Relaxed surfaces of Pr4PdHg (F-43m)

Miller indices refer to the conventional cell with roughly a = 14.1 Å. A slab's termination, or an adsorbate's site, needn't be the most stable one. Unless it was free, the lattice is the bulk crystal's, which may come from another functional.

A (211) slab (16 Hg, 16 Pd and 64 Pr atoms), relaxed in r2SCAN+rVV10 with the first 42 atoms held:
96
Lattice="9.966 0 0 0 24.4117 0 0 0 27.8035" pbc="T T F"
Pr 3.129 21.857 11.728
Pr 6.837 21.857 11.728
Pr 3.059 15.811 11.768
Pr 6.907 15.811 11.768
Pd 2.88 7.279 11.871
Pd 7.086 7.279 11.871
Pr 2.075 0.847 12.336
Pr 7.891 0.847 12.336
Pr 1.924 4.532 12.423
Pr 8.042 4.532 12.423
Pr 1.854 10.692 12.463
Pr 8.112 10.692 12.463
Hg 4.983 2.716 12.586
Hg 1.67 18.991 12.57
Hg 8.296 18.991 12.57
Pr 4.983 18.829 12.798
Pr 4.983 12.669 12.879
Pr 4.983 8.984 13.053
Pd 0 2.576 13.534
Hg 0 16.263 13.534
Pr 0 21.871 13.534
Pd 4.983 15.416 13.982
Pr 4.983 23.948 14.189
Pr 4.983 5.583 14.27
Pr 1.924 7.674 14.645
Pr 8.042 7.674 14.645
Pr 1.854 13.72 14.604
Pr 8.112 13.72 14.604
Pd 2.103 23.553 14.748
Pd 7.863 23.553 14.748
Pr 2.908 17.121 15.213
Pr 7.058 17.121 15.213
Pr 3.129 2.555 15.34
Pr 6.837 2.555 15.34
Pr 3.059 20.806 15.3
Pr 6.907 20.806 15.3
Hg 3.313 10.853 15.446
Hg 6.653 10.853 15.446
Hg 0 18.991 15.463
Pr 0 10.692 15.675
Pr 0 4.532 15.756
Pr 0 0.847 15.929
Pr 0 14.191 7.827
Pd 4.983 6.934 8.227
Hg 0 8.147 8.305
Pr 4.983 15.838 8.449
Pr 1.994 5.503 8.728
Pr 7.972 5.503 8.728
Pr 2.201 24.041 9.034
Pr 7.765 24.041 9.034
Pd 2.12 15.615 9.066
Pd 7.846 15.615 9.066
Pr 3.075 8.864 9.412
Pr 6.891 8.864 9.412
Pr 3.157 18.83 9.432
Pr 6.809 18.83 9.432
Pr 3.066 12.755 9.586
Pr 6.9 12.755 9.586
Hg 0 11.081 9.655
Pr 0 2.575 9.872
Hg 3.306 2.7 9.89
Hg 6.66 2.7 9.89
Pr 0 20.818 10.104
Pr 0 17.178 10.29
Pr 4.983 5.576 10.647
Pd 4.983 10.733 10.677
Hg 4.983 0.02 10.788
Pd 0 23.594 10.891
Pr 0 7.613 11.315
Pr 0 13.731 11.379
Hg 4.983 8.047 16.369
Pr 4.983 13.796 16.386
Pd 4.983 18.847 16.376
Pd 0 7.485 16.893
Pr 0 15.885 17.006
Pr 0 21.637 17.134
Pr 3.034 5.542 17.486
Pr 6.932 5.542 17.486
Pr 3.124 23.888 17.529
Pr 6.842 23.888 17.529
Pd 2.839 15.425 17.67
Pd 7.127 15.425 17.67
Hg 1.671 2.603 18.076
Hg 8.295 2.603 18.076
Pr 2.397 9.05 18.06
Pr 7.569 9.05 18.06
Hg 4.983 11.008 18.084
Pr 1.952 12.721 18.15
Pr 8.014 12.721 18.15
Pr 1.88 18.669 18.301
Pr 8.086 18.669 18.301
Pr 4.983 2.666 18.479
Pr 4.983 20.75 18.543
Pd 0 10.608 18.597
Pr 4.983 17.083 18.663
Pr 4.983 13.574 19.751

A (531) slab (20 Hg, 20 Pd and 80 Pr atoms), relaxed in r2SCAN+rVV10 with the first 47 atoms held:
120
Lattice="17.2617 0 0 -2.8769 17.0202 0 0 0 27.4687" pbc="T T F"
Pr 1.111 14.112 11.625
Pr 12.578 9.794 11.655
Pr 2.396 0.405 11.936
Pr 1.806 3.969 11.932
Hg 13.42 4.208 11.878
Pr 7.52 8.233 12.002
Pd 6.968 14.081 12.058
Pr 9.742 15.109 12.167
Pd -1.663 14.762 12.429
Pr -1.111 9.23 12.545
Pr 5.754 11.429 12.53
Pr 9.367 11.422 12.542
Hg -0.948 5.675 12.677
Hg 2.877 17.015 12.69
Pr 5.018 5.598 12.819
Pd 8.631 5.608 12.8
Pr 16.064 2.227 12.928
Pr 6.409 16.799 13.087
Pr 7.433 2.959 13.327
Pr 12.578 13.051 13.428
Pd 11.956 16.61 13.435
Hg 13.42 7.142 13.476
Pr 2.222 10.92 13.465
Pr 1.806 7.227 13.705
Pr 12.619 1.468 14.007
Pr 3.948 14.17 14.037
Pr 11.026 4.782 14.319
Pr 10.437 8.346 14.315
Hg 4.79 8.585 14.261
Pd 1.214 1.437 14.44
Pr -1.111 12.61 14.384
Pr 3.988 2.465 14.55
Pd 9.845 2.119 14.811
Pr 7.52 13.607 14.927
Pr 0.736 15.799 14.924
Pr 14.385 15.805 14.912
Hg 14.385 4.371 15.073
Hg 7.683 10.052 15.059
Pd 0 9.985 15.182
Pr 13.649 9.975 15.201
Pr 7.433 6.604 15.311
Pr 0.655 4.155 15.47
Pr -1.198 7.336 15.709
Pr 6.824 0.407 15.811
Pd 6.202 3.966 15.817
Pr 10.853 15.297 15.847
Hg 4.79 11.519 15.858
Pr 15.955 0.194 7.943
Pr 2.556 14.335 8.063
Pd 5.681 14.312 8.142
Hg 3.185 8.529 8.197
Pr 13.458 10.382 8.197
Hg 13.406 13.849 8.407
Pr 6.376 7.906 8.58
Pr 4.769 11.49 8.632
Pr 12.255 4.517 8.69
Pr 2.418 2.005 8.787
Pd 12.072 7.919 8.934
Pr -1.053 15.401 8.904
Hg 10.571 15.435 9.099
Pr 9.789 9.682 9.211
Pr 7.477 16.695 9.329
Pr 3.94 5.487 9.356
Pr 1.117 10.918 9.537
Pr 8.086 13.165 9.491
Pr 16.139 3.832 9.57
Hg 1.88 16.873 9.745
Pd -1.599 9.576 9.783
Pr 0.719 7.148 9.973
Pd 7.041 10.383 10.049
Pr 7.625 4.68 10.077
Pd 0.05 1.314 10.28
Pr 14.415 6.971 10.3
Hg 11.465 12.465 10.305
Pr 13.569 1.375 10.424
Hg 7.597 1.281 10.459
Pr 4.584 14.914 10.639
Pr 15.155 12.385 10.71
Pd 3.332 12.253 11.03
Pr 13.266 15.707 11.05
Hg 4.804 2.767 11.112
Pr 10.815 6.572 11.116
Pr 3.887 8.74 11.116
Pr 10.369 2.838 11.293
Pr 10.413 11.604 16.148
Pr 15.479 1.683 16.425
Pr 3.972 5.82 16.41
Pr 2.459 9.167 16.625
Pr 1.843 12.729 16.671
Hg 13.408 12.883 16.679
Pr 7.599 16.981 16.776
Pd 9.837 5.882 16.85
Pr 12.595 6.826 16.919
Pr 8.627 3.248 17.219
Pd 1.222 6.528 17.211
Pr 12.245 3.288 17.278
Hg -0.993 14.399 17.268
Pr 1.708 0.957 17.382
Hg 5.754 8.724 17.544
Pd 8.691 14.324 17.597
Pr 5.135 14.44 17.643
Pr 9.25 8.53 17.837
Pr -1.065 10.967 17.752
Pr 7.312 11.613 18.043
Hg 13.364 16.038 17.978
Pd 14.787 8.351 18.064
Pr 5.006 2.652 18.187
Pr 15.369 4.845 18.37
Pr 1.768 15.782 18.47
Hg 7.56 0.512 18.739
Pr 6.804 5.963 18.729
Pr 12.682 10.134 18.812
Pr 13.416 0.267 18.927
Pd 10.026 11.073 19.038
Pr 11.201 13.722 19.01
Pr 1.661 4.428 19.077
Pd 1.507 10.127 19.106
Pr 3.907 11.481 19.254
Pr -0.053 7.698 19.536
Pr 3.545 7.706 19.589
